Relaxed surfaces of Ti2MoCu (P4/mmm)

Miller indices refer to the conventional cell with roughly a = 3.2 Å, c = 6.0 Å. A slab's termination, or an adsorbate's site, needn't be the most stable one. Unless it was free, the lattice is the bulk crystal's, which may come from another functional.

A (001) slab (3 Cu, 3 Mo and 6 Ti atoms), relaxed in r2SCAN with the first 6 atoms held:
12
Lattice="3.1772 0 0 0 3.1772 0 0 0 31.085" pbc="T T F"
Cu 1.589 1.589 11.794
Ti 0 0 13.32
Mo 1.589 1.589 14.779
Ti 0 0 16.238
Cu 1.589 1.589 17.765
Ti 0 0 19.291
Ti 0 0 7.394
Mo 1.589 1.589 8.777
Ti 0 0 10.277
Mo 1.589 1.589 20.763
Ti 0 0 22.194
Cu 1.589 1.589 23.648

A (102) slab (7 Cu, 7 Mo and 14 Ti atoms), relaxed in r2SCAN:
28
Lattice="3.1772 0 0 0 8.7193 0 0 0 27.8028" pbc="T T F"
Ti 0 0.803 7.419
Mo 1.589 7.536 7.369
Ti 0 5.4 7.45
Cu 1.589 3.057 7.563
Cu 1.589 0.854 9.53
Mo 1.589 5.287 9.528
Ti 0 3.051 9.571
Ti 0 7.388 9.607
Mo 1.589 2.926 11.695
Ti 0 5.082 11.712
Ti 0 0.76 11.757
Cu 1.589 7.27 11.763
Ti 0 2.781 13.846
Mo 1.589 0.615 13.901
Cu 1.589 4.975 13.901
Ti 0 7.168 13.957
Ti 0 0.47 16.046
Cu 1.589 2.679 16.039
Ti 0 4.868 16.091
Mo 1.589 7.023 16.108
Ti 0 2.561 18.196
Ti 0 6.898 18.232
Cu 1.589 0.376 18.272
Mo 1.589 4.662 18.275
Cu 1.589 6.892 20.239
Ti 0 0.427 20.384
Mo 1.589 2.413 20.434
Ti 0 4.549 20.352

A (110) slab (7 Cu, 7 Mo and 14 Ti atoms), relaxed in r2SCAN:
28
Lattice="4.4933 0 0 0 5.9705 0 0 0 28.1798" pbc="T T F"
Mo 0 0 7.423
Ti 2.247 1.429 7.438
Ti 2.247 4.542 7.438
Cu 0 2.985 7.505
Mo 2.247 0 9.598
Ti 0 1.458 9.591
Cu 2.247 2.985 9.58
Ti 0 4.512 9.591
Mo 0 0 11.839
Cu 0 2.985 11.844
Ti 2.247 1.465 11.851
Ti 2.247 4.505 11.851
Mo 2.247 0 14.09
Ti 0 1.455 14.09
Cu 2.247 2.985 14.09
Ti 0 4.515 14.09
Mo 0 0 16.341
Ti 2.247 1.465 16.328
Cu 0 2.985 16.336
Ti 2.247 4.505 16.328
Mo 2.247 0 18.582
Ti 0 1.458 18.589
Cu 2.247 2.985 18.6
Ti 0 4.512 18.589
Ti 2.247 1.429 20.742
Cu 0 2.985 20.675
Ti 2.247 4.542 20.742
Mo 0 0 20.757

A (103) slab (14 Cu, 14 Mo and 28 Ti atoms), relaxed in r2SCAN:
56
Lattice="3.1772 0 0 0 22.4944 0 0 0 26.5062" pbc="T T F"
Cu 1.589 0.208 7.554
Ti 0 2.458 7.887
Ti 0 13.76 7.88
Mo 1.589 4.509 8.221
Mo 1.589 15.796 8.22
Ti 0 6.441 8.641
Ti 0 17.757 8.626
Cu 1.589 19.939 9.122
Cu 1.589 8.586 9.169
Ti 0 10.901 9.438
Ti 0 22.143 9.526
Mo 1.589 13.117 9.823
Mo 1.589 1.871 9.888
Ti 0 3.915 10.404
Ti 0 15.198 10.371
Cu 1.589 6.062 10.733
Cu 1.589 17.347 10.708
Ti 0 8.204 11.164
Ti 0 19.467 11.173
Mo 1.589 10.381 11.478
Mo 1.589 21.627 11.546
Ti 0 12.489 11.918
Ti 0 1.269 11.974
Cu 1.589 14.621 12.443
Cu 1.589 3.383 12.481
Ti 0 5.556 12.913
Ti 0 16.804 12.88
Mo 1.589 7.685 13.253
Mo 1.589 18.932 13.253
Ti 0 9.815 13.593
Ti 0 21.06 13.627
Cu 1.589 11.987 14.026
Cu 1.589 0.75 14.063
Ti 0 14.101 14.532
Ti 0 2.881 14.588
Mo 1.589 4.989 15.029
Mo 1.589 16.237 14.961
Ti 0 7.166 15.342
Ti 0 18.397 15.333
Cu 1.589 9.308 15.773
Cu 1.589 20.517 15.798
Ti 0 0.172 16.136
Ti 0 11.455 16.102
Mo 1.589 13.499 16.618
Mo 1.589 2.253 16.683
Ti 0 15.722 16.981
Ti 0 4.47 17.069
Cu 1.589 6.784 17.337
Cu 1.589 17.925 17.384
Ti 0 8.929 17.866
Ti 0 20.108 17.88
Mo 1.589 10.862 18.285
Mo 1.589 22.068 18.286
Ti 0 1.61 18.626
Ti 0 12.912 18.619
Cu 1.589 15.162 18.952

A (001) slab (12 Cu, 12 Mo and 24 Ti atoms), relaxed in r2SCAN:
48
Lattice="3.1772 0 0 0 12.7089 0 0 0 32.6114" pbc="T T F"
Cu 1.589 8.206 7.447
Cu 1.589 10.857 7.447
Ti 0 3.177 8.896
Ti 0 6.375 8.89
Ti 0 12.688 8.89
Ti 0 9.532 8.983
Mo 1.589 1.597 10.28
Mo 1.589 4.757 10.28
Mo 1.589 7.922 10.358
Mo 1.589 11.141 10.358
Ti 0 3.177 11.774
Ti 0 6.358 11.801
Ti 0 12.706 11.801
Ti 0 9.532 11.86
Cu 1.589 1.597 13.316
Cu 1.589 4.758 13.316
Cu 1.589 7.929 13.338
Cu 1.589 11.134 13.338
Ti 0 0.02 14.844
Ti 0 3.177 14.823
Ti 0 6.334 14.844
Ti 0 9.532 14.862
Mo 1.589 1.589 16.303
Mo 1.589 4.766 16.303
Mo 1.589 7.943 16.309
Mo 1.589 11.12 16.309
Ti 0 3.177 17.749
Ti 0 6.374 17.767
Ti 0 9.532 17.789
Ti 0 12.689 17.767
Cu 1.589 1.574 19.274
Cu 1.589 4.78 19.274
Cu 1.589 7.951 19.295
Cu 1.589 11.112 19.295
Ti 0 0.003 20.81
Ti 0 3.177 20.751
Ti 0 6.351 20.81
Ti 0 9.532 20.838
Mo 1.589 1.568 22.253
Mo 1.589 4.786 22.253
Mo 1.589 7.952 22.332
Mo 1.589 11.112 22.332
Ti 0 3.177 23.629
Ti 0 0.021 23.721
Ti 0 6.334 23.721
Ti 0 9.532 23.716
Cu 1.589 1.852 25.165
Cu 1.589 4.502 25.165
